Relaxed surfaces of Hf3N2Bi2 (R-3m)

Miller indices refer to the conventional cell with roughly a = 3.3 Å, c = 37.3 Å. A slab's termination, or an adsorbate's site, needn't be the most stable one. Unless it was free, the lattice is the bulk crystal's, which may come from another functional.

A (0001) slab (2 Bi, 3 Hf and 2 N atoms), relaxed in r2SCAN:
7
Lattice="3.271 0 0 -1.6355 2.8328 0 0 0 25.107" pbc="T T F"
Bi 0 0 7.521
Hf 0 1.889 10.003
N 1.636 0.944 11.279
Hf 0 0 12.554
N 0 1.889 13.828
Hf 1.636 0.944 15.104
Bi 0 0 17.586
